Relaxed crystal structures

MoAl4 (Cm), relaxed in r2SCAN+rVV10:
{"group": "Cm", "cell": {"a": 5.231, "b": 17.675, "c": 5.185, "beta": 99.63}, "sites": [["Mo", "2a", 0, 0, 0], ["Mo", "4b", 0.3415, 0.137, 0.3378], ["Al", "2a", 0.156, 0, 0.5189], ["Al", "2a", 0.5117, 0, 0.1583], ["Al", "4b", 0.6638, 0.0769, 0.6982], ["Al", "4b", 0.8287, 0.1176, 0.2255], ["Al", "4b", 0.1842, 0.1247, 0.8153], ["Al", "4b", 0.7081, 0.2334, 0.5867], ["Al", "4b", 0.0341, 0.251, 0.0788]]}

Mo3Al2B10 (R-3m), relaxed in r2SCAN+rVV10:
{"group": "R-3m", "cell": {"a": 2.971, "c": 51.392}, "sites": [["Mo", "3a", 0, 0, 0], ["Mo", "6c", 0, 0, 0.1301], ["Al", "6c", 0, 0, 0.0653], ["B", "6c", 0, 0, 0.3673], ["B", "6c", 0, 0, 0.2994], ["B", "6c", 0, 0, 0.4303], ["B", "6c", 0, 0, 0.2363], ["B", "6c", 0, 0, 0.1727]]}

ScTi2AlC (P4/mmm), relaxed in r2SCAN+rVV10:
{"group": "P4/mmm", "cell": {"a": 4.201, "c": 4.396}, "sites": [["Sc", "1c", 0.5, 0.5, 0], ["Ti", "2e", 0, 0.5, 0.5], ["Al", "1a", 0, 0, 0], ["C", "1d", 0.5, 0.5, 0.5]]}

ScTi2AlC (P4/mbm), relaxed in r2SCAN+rVV10:
{"group": "P4/mbm", "cell": {"a": 5.913, "c": 4.431}, "sites": [["Sc", "2a", 0, 0, 0], ["C", "2b", 0, 0, 0.5], ["Al", "2d", 0, 0.5, 0], ["Ti", "4h", 0.2215, 0.7215, 0.5]]}

Ti5AlC3H (P3m1), relaxed in r2SCAN+rVV10:
{"group": "P3m1", "cell": {"a": 3.066, "c": 14.284}, "sites": [["Al", "1b", "1/3", "2/3", 0], ["Ti", "1a", 0, 0, 0.1596], ["C", "1c", "2/3", "1/3", 0.2351], ["Ti", "1b", "1/3", "2/3", 0.3263], ["C", "1a", 0, 0, 0.4147], ["Ti", "1c", "2/3", "1/3", 0.4935], ["H", "1b", "1/3", "2/3", 0.5511], ["Ti", "1b", "1/3", "2/3", 0.681], ["C", "1c", "2/3", "1/3", 0.7605], ["Ti", "1a", 0, 0, 0.8409]]}

Ti5AlC3H (R3m), relaxed in r2SCAN+rVV10:
{"group": "R3m", "cell": {"a": 3.073, "c": 42.764}, "sites": [["Al", "3a", 0, 0, 0.3333], ["Ti", "3a", 0, 0, 0.0533], ["C", "3a", 0, 0, 0.7451], ["Ti", "3a", 0, 0, 0.4416], ["C", "3a", 0, 0, 0.139], ["Ti", "3a", 0, 0, 0.83], ["H", "3a", 0, 0, 0.8736], ["Ti", "3a", 0, 0, 0.2267], ["C", "3a", 0, 0, 0.5873], ["Ti", "3a", 0, 0, 0.9472]]}

Zr5AlC3H (P3m1), relaxed in r2SCAN:
{"group": "P3m1", "cell": {"a": 3.337, "c": 15.444}, "sites": [["Al", "1b", "1/3", "2/3", 0], ["Zr", "1a", 0, 0, 0.1539], ["C", "1c", "2/3", "1/3", 0.2306], ["Zr", "1b", "1/3", "2/3", 0.3232], ["C", "1a", 0, 0, 0.4123], ["Zr", "1c", "2/3", "1/3", 0.4924], ["H", "1b", "1/3", "2/3", 0.5488], ["Zr", "1b", "1/3", "2/3", 0.6827], ["C", "1c", "2/3", "1/3", 0.7654], ["Zr", "1a", 0, 0, 0.8467]]}

Ti5CuAlC3 (R3m), relaxed in r2SCAN:
{"group": "R3m", "cell": {"a": 3.053, "c": 47.474}, "sites": [["Al", "3a", 0, 0, 0.6667], ["Ti", "3a", 0, 0, 0.0483], ["C", "3a", 0, 0, 0.4044], ["Ti", "3a", 0, 0, 0.7651], ["C", "3a", 0, 0, 0.1257], ["Ti", "3a", 0, 0, 0.4821], ["Cu", "3a", 0, 0, 0.8594], ["Ti", "3a", 0, 0, 0.5698], ["C", "3a", 0, 0, 0.2612], ["Ti", "3a", 0, 0, 0.9521]]}

Ti6AlC2H (R3m), relaxed in r2SCAN:
{"group": "R3m", "cell": {"a": 3.043, "c": 49.54}, "sites": [["Al", "3a", 0, 0, 0.3333], ["Ti", "3a", 0, 0, 0.0459], ["C", "3a", 0, 0, 0.7356], ["Ti", "3a", 0, 0, 0.4263], ["H", "3a", 0, 0, 0.1092], ["Ti", "3a", 0, 0, 0.1468], ["Ti", "3a", 0, 0, 0.5245], ["Ti", "3a", 0, 0, 0.2406], ["C", "3a", 0, 0, 0.5974], ["Ti", "3a", 0, 0, 0.9538]]}

Ti5AlC3H (R3m), relaxed in r2SCAN:
{"group": "R3m", "cell": {"a": 3.071, "c": 42.612}, "sites": [["Al", "3a", 0, 0, 0.3333], ["Ti", "3a", 0, 0, 0.0543], ["C", "3a", 0, 0, 0.746], ["Ti", "3a", 0, 0, 0.4432], ["C", "3a", 0, 0, 0.1398], ["Ti", "3a", 0, 0, 0.8318], ["H", "3a", 0, 0, 0.5295], ["Ti", "3a", 0, 0, 0.2256], ["C", "3a", 0, 0, 0.9195], ["Ti", "3a", 0, 0, 0.6124]]}

Sc3AlO (Cmcm), relaxed in r2SCAN+rVV10:
{"group": "Cmcm", "cell": {"a": 3.31, "b": 11.525, "c": 8.906}, "sites": [["Sc", "8f", 0, 0.374, 0.039], ["Sc", "4c", 0, 0.0378, 0.25], ["Al", "4c", 0, 0.7456, 0.25], ["O", "4a", 0, 0, 0]]}

Sc3AlO (P63/mmc), relaxed in r2SCAN+rVV10:
{"group": "P6_3/mmc", "cell": {"a": 6.181, "c": 10.136}, "sites": [["Al", "2a", 0, 0, 0], ["Al", "2c", "1/3", "2/3", 0.25], ["O", "4f", "1/3", "2/3", 0.6194], ["Sc", "6g", 0.5, 0, 0], ["Sc", "6h", 0.8346, 0.6692, 0.25]]}

Sc3AlO (P63/mmc), relaxed in r2SCAN+rVV10:
{"group": "P6_3/mmc", "cell": {"a": 6.177, "c": 15.177}, "sites": [["Al", "2b", 0, 0, 0.25], ["Al", "4f", "1/3", "2/3", 0.084], ["O", "2a", 0, 0, 0], ["O", "4f", "1/3", "2/3", 0.8373], ["Sc", "6h", 0.4992, 0.9984, 0.25], ["Sc", "12k", 0.8344, 0.6688, 0.0837]]}
